Relaxed structures: P6/mmm FeSn(0001) on Fm-3m Cu(111)

1 cell of FeSn(0001) on 4 of Cu(111), with [2-1-10] along [10-1]; the film is strained by −4.6% and −4.6% in the plane and +5.0% along its normal. The learned potential PET-MAD placed the film on the substrate, for up to three pairs of terminations. DFT then relaxed up to 6 Å on each side of the interface, with the rest of the substrate held and the rest of the film rigid, and the same atoms of each slab alone.

The interface (24 Cu, 9 Fe and 9 Sn atoms), relaxed in r2SCAN+rVV10:
42
Lattice="5.0479 0 0 -2.5239 4.3716 0 0 0 38.4" pbc="T T F"
Cu 1.262 0.724 7.116
Cu 3.787 0.724 7.116
Cu 0.001 2.909 7.116
Cu 2.525 2.909 7.116
Cu 0 1.452 9.143
Cu 2.524 1.452 9.143
Cu -1.262 3.638 9.143
Cu 1.262 3.638 9.143
Cu 0.005 0.002 11.176
Cu 2.529 0.002 11.176
Cu -1.257 2.188 11.176
Cu 1.267 2.188 11.176
Cu 1.271 0.732 13.221
Cu 3.795 0.735 13.224
Cu 0.006 2.916 13.224
Cu 2.535 2.917 13.222
Cu 0.012 1.462 15.291
Cu 2.537 1.463 15.288
Cu -1.25 3.646 15.288
Cu 1.274 3.648 15.259
Cu 1.271 2.22 17.326
Cu 0.03 4.367 17.321
Cu 2.51 4.367 17.327
Cu -1.252 2.193 17.376
Fe 3.795 0.732 19.52
Fe 0.014 2.925 19.52
Fe 2.536 2.921 19.53
Sn 1.271 0.737 19.595
Sn -1.253 2.195 21.816
Sn 1.27 3.652 21.821
Sn 1.269 0.739 24.123
Fe 3.793 0.739 24.123
Fe 0.007 2.925 24.123
Fe 2.531 2.925 24.123
Sn -1.255 2.196 26.476
Sn 1.269 3.653 26.476
Sn 1.269 0.739 28.829
Fe 3.793 0.739 28.829
Fe 0.007 2.925 28.829
Fe 2.531 2.925 28.829
Sn -1.255 2.196 31.182
Sn 1.269 3.653 31.182

The strained slab of P6/mmm FeSn(0001) alone (9 Fe and 9 Sn atoms), relaxed in r2SCAN+rVV10:
18
Lattice="5.0479 0 0 -2.5239 4.3716 0 0 0 25.6" pbc="T T F"
Sn 1.27 0.733 6.373
Fe 2.532 2.919 7.021
Fe 3.793 0.742 7.05
Fe 0.008 2.919 7.052
Sn -1.256 2.196 9.311
Sn 1.268 3.654 9.308
Sn 1.268 0.739 11.624
Fe 3.792 0.739 11.624
Fe 0.006 2.925 11.624
Fe 2.53 2.925 11.624
Sn -1.256 2.196 13.976
Sn 1.268 3.653 13.976
Sn 1.268 0.739 16.329
Fe 3.792 0.739 16.329
Fe 0.006 2.925 16.329
Fe 2.53 2.925 16.329
Sn -1.256 2.196 18.682
Sn 1.268 3.653 18.682
